Relaxed point defects in B4S4As3 (P-3)

Each is one defect in a periodic cell, named by the atoms that it adds and removes. Nearby atoms may have rearranged, and its site needn't be the most stable one. Unless it was free, the lattice is the bulk crystal's, which may come from another functional.

One interstitial H atom (As18B24HS24, charge +1), loosely relaxed in r2SCAN+rVV10:
67
Lattice="9.1742 5.2967 0 0 10.5935 0 0 0 12.1951" pbc="T T T"
B 0.063 0.116 0.83
B 1.591 2.766 0.834
B 4.647 2.767 0.835
B 0.059 5.41 0.827
B 3.122 5.413 0.829
B 6.175 5.411 0.83
B 1.589 8.061 0.829
B 4.649 8.061 0.836
B 7.706 8.061 0.83
B 3.115 10.706 0.84
B 6.183 10.709 0.839
B 7.708 13.358 0.834
S 1.585 6.292 1.649
S 1.585 1.004 1.669
S 0.058 3.647 1.667
S 6.175 3.647 1.667
S 3.118 3.651 1.666
S 4.646 6.298 1.668
S 7.702 6.293 1.654
S 0.061 8.946 1.666
S 3.115 8.94 1.669
S 6.179 8.944 1.669
S 4.645 11.593 1.666
S 7.707 11.596 1.668
H 4.92 12.067 4.459
As 1.835 3.145 5.332
As 4.893 4.935 5.308
As 1.851 6.72 5.254
As 7.95 6.7 5.337
As 4.922 8.514 5.326
As 7.928 10.216 5.311
As 1.869 10.275 5.29
As 7.954 13.763 5.311
As 4.923 12.058 5.994
As 0.853 8.494 6.65
As 0.817 1.394 6.733
As 6.923 4.932 6.718
As 0.823 4.971 6.672
As 3.88 6.733 6.665
As 6.947 8.467 6.752
As 3.736 3.397 6.859
As 3.788 10.107 6.85
As 7.194 11.977 6.856
S 0.061 1.883 10.496
S 3.122 1.878 10.498
S 1.596 4.527 10.494
S 4.653 4.528 10.49
S 7.713 4.528 10.496
S 0.064 7.176 10.492
S 3.121 7.179 10.496
S 6.179 7.175 10.493
S 1.597 9.828 10.49
S 4.655 9.825 10.506
S 7.707 9.827 10.489
S 6.177 12.476 10.502
B 0.065 0.116 11.325
B 1.589 2.765 11.328
B 4.647 2.765 11.329
B 0.059 5.41 11.322
B 3.122 5.413 11.324
B 6.177 5.411 11.325
B 1.59 8.063 11.324
B 4.65 8.059 11.331
B 7.705 8.062 11.325
B 3.119 10.707 11.332
B 6.18 10.71 11.333
B 7.709 13.359 11.328

One interstitial H atom (As18B24HS24, charge -1), relaxed in r2SCAN+rVV10:
67
Lattice="9.1742 5.2967 0 0 10.5935 0 0 0 12.1951" pbc="T T T"
B 1.523 2.652 0.838
B 4.58 2.652 0.849
B 3.054 5.299 0.837
B 6.113 5.299 0.834
B 9.171 5.299 0.827
B 1.53 7.944 0.823
B 4.584 7.947 0.835
B 7.641 7.946 0.836
B 3.053 10.596 0.838
B 6.111 10.596 0.84
B 9.168 10.597 0.834
B 7.642 13.242 0.83
S 0.003 8.825 1.646
S 1.518 0.888 1.669
S 3.051 3.537 1.675
S 6.113 3.536 1.674
S 1.52 6.182 1.666
S 4.581 6.185 1.668
S 7.639 6.177 1.666
S 3.05 8.828 1.67
S 6.112 8.829 1.672
S 9.166 8.833 1.674
S 4.577 11.476 1.68
S 7.638 11.483 1.671
H 8.877 15.425 4.207
As 8.209 14.235 4.992
As 2.039 3.513 5.348
As 8.098 7.122 5.301
As 2.126 10.572 5.287
As 5.044 5.339 5.403
As 2.149 7.033 5.371
As 5.16 8.94 5.523
As 8.123 10.749 5.607
As 5.271 12.388 5.663
As 0.919 8.835 6.549
As 0.998 1.713 6.639
As 7.21 5.203 6.585
As 4.018 3.596 6.814
As 1.115 5.293 6.78
As 4.133 7.132 6.829
As 7.236 8.842 6.864
As 4.038 10.675 6.885
As 7.105 12.219 7.256
S 3.058 1.77 10.504
S 1.529 4.412 10.503
S 4.588 4.416 10.508
S 7.643 4.414 10.493
S 3.056 7.062 10.497
S 6.115 7.064 10.497
S 9.17 7.068 10.497
S 1.531 9.715 10.492
S 4.588 9.709 10.502
S 7.644 9.718 10.501
S 6.1 12.367 10.516
S 9.172 12.36 10.491
B 1.524 2.651 11.336
B 3.054 5.299 11.335
B 6.114 5.3 11.333
B 9.17 5.301 11.324
B 1.526 7.946 11.324
B 4.583 7.948 11.333
B 7.641 7.952 11.334
B 3.055 10.596 11.334
B 6.11 10.598 11.337
B 9.169 10.597 11.333
B 7.637 13.244 11.329
B 4.581 2.653 11.351

One interstitial H atom (As18B24HS24, atomic moments summing to 0.5 μB), loosely relaxed in r2SCAN+rVV10:
67
Lattice="9.1742 5.2967 0 0 10.5935 0 0 0 12.1951" pbc="T T T"
B 1.524 2.649 0.837
B 4.58 2.647 0.845
B 3.055 5.295 0.835
B 6.112 5.296 0.832
B 9.172 5.297 0.82
B 1.533 7.94 0.819
B 4.585 7.943 0.835
B 7.642 7.945 0.836
B 3.054 10.592 0.837
B 6.111 10.592 0.848
B 9.17 10.594 0.836
B 7.64 13.238 0.828
S 0.004 8.822 1.632
S 1.518 0.883 1.665
S 3.052 3.533 1.672
S 6.112 3.533 1.669
S 1.522 6.18 1.663
S 4.581 6.181 1.665
S 7.639 6.175 1.66
S 3.051 8.825 1.667
S 6.112 8.824 1.674
S 9.167 8.829 1.673
S 4.576 11.474 1.68
S 7.64 11.48 1.673
H 8.918 15.523 4.164
As 8.244 14.336 4.879
As 2.141 7.018 5.333
As 2.027 3.49 5.366
As 5.019 5.339 5.365
As 8.115 7.156 5.375
As 2.141 10.607 5.363
As 5.146 8.925 5.515
As 8.126 10.732 5.612
As 5.262 12.402 5.657
As 0.907 8.813 6.527
As 7.181 5.203 6.569
As 1.003 1.725 6.738
As 4.008 3.61 6.829
As 1.128 5.288 6.794
As 4.109 7.115 6.823
As 7.18 8.84 6.916
As 4.06 10.64 6.927
As 7.117 12.24 7.241
S 3.057 1.767 10.5
S 1.528 4.409 10.502
S 4.588 4.413 10.503
S -0.001 7.058 10.493
S 3.058 7.058 10.493
S 6.116 7.061 10.495
S 9.17 7.066 10.495
S 1.533 9.712 10.486
S 4.59 9.706 10.506
S 7.644 9.717 10.508
S 6.101 12.356 10.519
S 7.643 15.003 10.49
B 1.523 2.648 11.334
B 4.578 2.65 11.344
B 3.055 5.296 11.331
B 6.114 5.295 11.329
B 9.171 5.298 11.318
B 1.531 7.944 11.318
B 4.584 7.942 11.331
B 7.641 7.946 11.332
B 3.055 10.593 11.331
B 6.11 10.592 11.345
B 9.172 10.594 11.334
B 7.639 13.24 11.325
